Relaxed surfaces of Rb2Co3Ni6Sn5In6 (R-3m)

Miller indices refer to the conventional cell with roughly a = 5.2 Å, c = 56.9 Å. A slab's termination, or an adsorbate's site, needn't be the most stable one. Unless it was free, the lattice is the bulk crystal's, which may come from another functional.

A (0001) slab (3 Co, 6 In, 6 Ni, 2 Rb and 5 Sn atoms), relaxed in r2SCAN+rVV10:
22
Lattice="5.224 0 0 -2.612 4.5241 0 0 0 32.8795" pbc="T T F"
Rb 0 0 7.812
In 2.612 1.508 10.06
In 0 3.016 10.06
In 0 0 12.087
Ni 2.612 0 12.268
Ni -1.306 2.262 12.268
Ni 1.306 2.262 12.268
Sn 2.612 1.508 14.356
Sn 0 3.016 14.356
Sn 0 0 16.44
Co 2.612 0 16.44
Co -1.306 2.262 16.44
Co 1.306 2.262 16.44
Sn 2.612 1.508 18.523
Sn 0 3.016 18.523
Ni 2.612 0 20.612
Ni -1.306 2.262 20.612
Ni 1.306 2.262 20.612
In 0 0 20.792
In 2.612 1.508 22.82
In 0 3.016 22.82
Rb 0 0 25.068

A (01-12) slab (9 Co, 18 In, 18 Ni, 6 Rb and 15 Sn atoms), relaxed in r2SCAN+rVV10 with the first 22 atoms held:
66
Lattice="5.224 0 0 0 19.2017 0 0 0 28.8166" pbc="T T F"
Co 0 18.491 12.418
Sn 2.612 18.491 12.418
In 0 11.954 12.905
Ni 0 3.407 13.073
In 2.612 3.578 13.1
Sn 0 16.197 13.58
Rb 2.612 7.674 13.752
Ni 1.306 14.018 13.997
Ni 3.918 14.018 13.997
Sn 0 1.11 14.234
In 2.612 11.725 14.396
Co 1.306 18.136 14.652
Co 3.918 18.136 14.652
In 0 5.344 14.908
Sn 2.612 15.96 15.069
Ni 1.306 3.052 15.307
Ni 3.918 3.052 15.307
Rb 0 9.396 15.552
Sn 2.612 0.873 15.724
In 0 13.492 16.204
Ni 2.612 13.662 16.231
In 2.612 5.115 16.399
Sn 0 19.111 8.015
Co 2.612 19.094 8.045
Rb 0 7.746 8.095
In 0 4.194 8.627
In 2.612 12.836 8.557
Ni 2.612 4.231 8.751
Sn 2.612 16.799 8.892
Sn 2.612 1.889 9.512
Ni 1.309 14.746 9.67
Ni 3.915 14.746 9.67
In 0 12.423 9.846
Co 1.368 18.85 10.197
Co 3.856 18.85 10.197
In 2.612 6.107 10.384
Sn 0 16.733 10.555
Ni 1.307 3.745 10.875
Ni 3.917 3.745 10.875
Rb 2.612 9.96 10.932
Sn 0 1.565 11.216
In 2.612 14.175 11.792
Ni 0 14.384 11.776
In 0 5.847 11.888
Sn 0 17.778 16.785
Co 2.612 17.768 16.893
In 2.612 11.229 17.438
Ni 2.612 2.673 17.542
In 0 2.88 17.521
Sn 2.612 15.493 18.122
Rb 0 7.128 18.4
Ni 1.299 13.326 18.425
Ni 3.925 13.326 18.425
Sn 2.612 0.322 18.769
In 0 10.994 18.989
Co 1.192 17.434 18.96
Co 4.032 17.434 18.96
In 2.612 4.631 19.454
Ni 1.3 2.306 19.656
Ni 3.924 2.306 19.656
Sn 0 15.296 19.757
Sn 0 0.164 20.178
Ni 0 12.968 20.541
In 2.612 12.993 20.694
In 0 4.227 20.752
Rb 2.612 9.441 21.256

A (10-11) slab (9 Co, 18 In, 18 Ni, 6 Rb and 15 Sn atoms), relaxed in r2SCAN+rVV10 with the first 27 atoms held:
66
Lattice="5.224 0 0 -2.612 19.0232 0 0 0 30.1027" pbc="T T F"
Co 0 0.359 12.46
Sn 2.612 0.359 12.46
In 0 15.053 12.804
Ni 2.612 15.225 12.791
Rb 0 10.919 13.133
In 0 6.829 13.458
Sn 0 2.555 13.798
Sn 2.612 17.425 14.128
Ni 1.306 4.695 14.385
Ni 3.918 4.695 14.385
In 2.612 13.142 14.469
Co 1.306 0.538 14.715
Co 3.918 0.538 14.715
In 2.612 6.957 14.961
Ni -1.306 15.404 15.045
Ni 1.306 15.404 15.045
Sn 2.612 2.674 15.301
Sn 0 17.544 15.632
In 0 13.27 15.972
Rb 0 9.18 16.297
Ni 2.612 4.874 16.639
In 0 5.046 16.626
Sn 0 0.717 16.97
Co 2.612 0.717 16.97
In 2.612 15.412 17.314
Ni 0 15.584 17.301
Rb 2.612 11.277 17.643
Sn 0 0.034 8.045
Co 2.612 0.041 8.081
Sn 2.612 2.318 9.038
In 2.612 6.299 9.117
Rb 2.609 9.973 9.174
Sn 0 16.947 9.348
In 0 13.005 9.908
Ni 1.31 4.303 10.033
Ni 3.914 4.302 10.033
Co 1.379 0.192 10.223
Co 3.845 0.192 10.223
In 0 6.643 10.443
Ni -1.288 15.131 10.62
Ni 1.288 15.131 10.62
Sn 0 2.257 10.74
Sn 2.612 17.242 11.048
In 2.612 12.972 11.372
Ni 0 4.51 12.152
In 2.612 4.743 12.179
In 2.612 7.201 17.98
Sn 2.612 2.899 18.388
Sn 0 17.818 18.707
Ni 1.307 5.04 18.848
Ni 3.917 5.04 18.848
In 0 13.524 19.047
Co 1.226 0.899 19.113
Co 3.998 0.899 19.113
In 0 7.332 19.499
Ni -1.316 15.781 19.518
Ni 1.316 15.781 19.518
Sn 0 2.981 20.02
Sn 2.612 18.033 20.342
In 2.611 13.629 20.607
Ni 0 5.273 20.948
In 2.612 5.341 21.127
Rb 2.612 9.164 21.332
Ni 2.612 15.945 21.641
In 0 16.152 21.773
Rb -0.001 13.039 23.177

A (10-11) slab (15 Co, 30 In, 30 Ni, 10 Rb and 25 Sn atoms), relaxed in r2SCAN+rVV10 with the first 27 atoms held:
110
Lattice="5.224 0 0 -2.612 19.0232 0 0 0 39.1225" pbc="T T F"
Sn 0 0.717 16.97
Co 2.612 0.717 16.97
In 2.612 15.412 17.314
Ni 0 15.584 17.301
Rb 2.612 11.277 17.643
In 2.612 7.188 17.968
Sn 2.612 2.913 18.308
Sn 0 17.783 18.638
Ni 1.306 5.053 18.894
Ni 3.918 5.053 18.894
In 0 13.501 18.979
Co 1.306 0.897 19.225
Co 3.918 0.897 19.225
In 0 7.315 19.471
Ni -1.306 15.763 19.555
Ni 1.306 15.763 19.555
Sn 0 3.033 19.811
Sn 2.612 17.903 20.142
In 2.612 13.629 20.481
Rb 2.612 9.539 20.807
Ni 0 5.233 21.149
In 2.612 5.405 21.135
Co 0 1.076 21.48
Sn 2.612 1.076 21.48
In 0 15.77 21.824
Ni 2.612 15.942 21.811
Rb 0 11.636 22.153
Sn 0 0.058 8.063
Co 2.612 0.064 8.099
Rb 2.61 10.101 8.841
Sn 2.612 2.348 9.05
In 2.612 6.349 9.155
Sn 0 16.963 9.363
In 0 13.048 9.863
Ni 1.307 4.332 10.044
Ni 3.917 4.332 10.044
Co 1.383 0.213 10.241
Co 3.84 0.213 10.241
In 0 6.673 10.4
Sn 0 2.278 10.741
Ni -1.278 15.152 10.653
Ni 1.278 15.152 10.653
Sn 2.612 17.262 11.048
In 2.612 12.979 11.323
Ni 0 4.505 12.163
In 2.612 4.739 12.202
Co 0 0.376 12.469
Sn 2.612 0.376 12.489
Rb 0 10.481 12.631
Ni 2.612 15.266 12.796
In 0 15.041 12.862
In 0 6.821 13.377
Sn 0 2.558 13.794
Sn 2.612 17.434 14.109
Ni 1.301 4.705 14.422
Ni 3.923 4.705 14.422
In 2.612 13.113 14.352
Co 1.303 0.542 14.723
Co 3.921 0.542 14.723
In 2.612 6.973 14.913
Ni -1.315 15.396 15.058
Ni 1.315 15.396 15.058
Sn 2.612 2.674 15.309
Sn 0 17.547 15.627
In 0 13.244 15.912
Rb -0.001 9.215 16.191
In 0 5.061 16.641
Ni 2.612 4.887 16.658
In 0 7.553 22.49
Sn 0 3.28 22.812
Sn 2.612 18.136 23.153
Ni 1.308 5.418 23.397
Ni 3.916 5.418 23.397
In 2.612 13.864 23.564
Co 1.319 1.26 23.704
Co 3.905 1.26 23.704
In 2.612 7.685 24.01
Ni -1.299 16.123 24.081
Ni 1.299 16.123 24.081
Sn 2.612 3.402 24.339
Sn 0 18.282 24.683
In 0 14.007 25.128
Rb 0 9.974 25.328
In 0 5.761 25.626
Ni 2.612 5.586 25.652
Sn 0 1.451 25.864
Co 2.612 1.464 25.994
In 2.612 16.179 26.348
Ni 0 16.372 26.353
In 2.612 7.936 27.016
Rb 2.613 11.916 27.104
Sn 2.612 3.644 27.41
Sn 0 18.599 27.752
Ni 1.304 5.78 27.857
Ni 3.919 5.78 27.857
Co 1.19 1.659 28.066
Co 4.034 1.659 28.066
In 0 14.327 28.157
In 0 8.079 28.513
Ni -1.319 16.581 28.564
Ni 1.319 16.582 28.564
Sn 0 3.724 29.042
Sn 2.612 18.836 29.38
In 2.612 14.463 29.704
Ni 0 6.013 29.963
In 2.612 5.99 30.148
Rb 2.611 9.562 30.657
Ni 2.612 16.777 30.701
In 0 16.95 30.831
Rb -0.001 13.798 32.217

A (01-15) slab (9 Co, 18 In, 18 Ni, 6 Rb and 15 Sn atoms), relaxed in r2SCAN+rVV10 with the first 32 atoms held:
66
Lattice="5.224 0 0 2.612 20.4074 0 0 0 30.4232" pbc="T T F"
Sn 5.224 16.214 12.478
Ni 3.918 18.431 12.548
Ni 6.53 18.431 12.548
In 5.224 0.348 12.661
Sn 2.612 13.721 13.11
Co 5.224 13.721 13.11
In 2.612 6.686 13.558
Ni 1.306 9.011 13.671
Ni 3.918 9.011 13.671
Sn 5.224 11.228 13.741
In 5.224 20.206 14.065
Rb 5.224 4.16 14.177
Ni 5.224 17.596 14.65
In 2.612 17.756 14.714
Sn 2.612 10.671 15.143
Co 3.918 12.885 15.212
Co 6.53 12.885 15.212
Sn 5.224 15.099 15.281
In 5.224 8.014 15.709
Ni 2.612 8.175 15.773
Rb 5.224 1.203 16.246
In 2.612 5.565 16.358
Sn 2.612 14.542 16.682
Ni 3.918 16.76 16.752
Ni 6.53 16.76 16.752
In 5.224 19.084 16.865
Co 2.612 12.049 17.314
Sn 5.224 12.049 17.314
In 5.224 5.015 17.762
Ni 1.306 7.339 17.875
Ni 3.918 7.339 17.875
Sn 2.612 9.556 17.945
In 2.612 9.23 8.036
Co 2.612 15.321 8.973
Sn 5.224 15.338 8.964
In 5.224 8.5 9.203
Sn 2.612 12.908 9.29
Rb 2.612 5.947 9.576
Ni 3.908 10.746 9.625
Ni 6.541 10.746 9.625
In 5.224 19.282 10.417
Ni 2.612 19.355 10.592
Sn 5.224 12.458 10.911
Sn 2.612 16.906 10.859
Co 3.858 14.591 11.034
Co 6.59 14.591 11.034
Rb 2.612 2.302 11.107
In 2.612 9.677 11.556
Ni 5.224 9.894 11.582
In 5.224 7.288 12.047
In 2.612 18.476 18.374
Ni 2.612 15.857 18.855
In 5.224 16.067 18.875
Co 4.01 11.202 19.295
Co 6.438 11.202 19.295
Rb 2.612 3.162 19.411
Sn 2.612 13.287 19.543
Sn 5.224 8.961 19.563
Ni 5.224 6.512 19.817
In 2.612 6.599 20.038
Ni 3.931 15 20.822
Ni 6.517 15 20.822
Rb 5.224 19.822 20.818
Sn 5.224 12.797 20.908
In 2.612 17.257 21.215
In 5.224 16.535 22.393
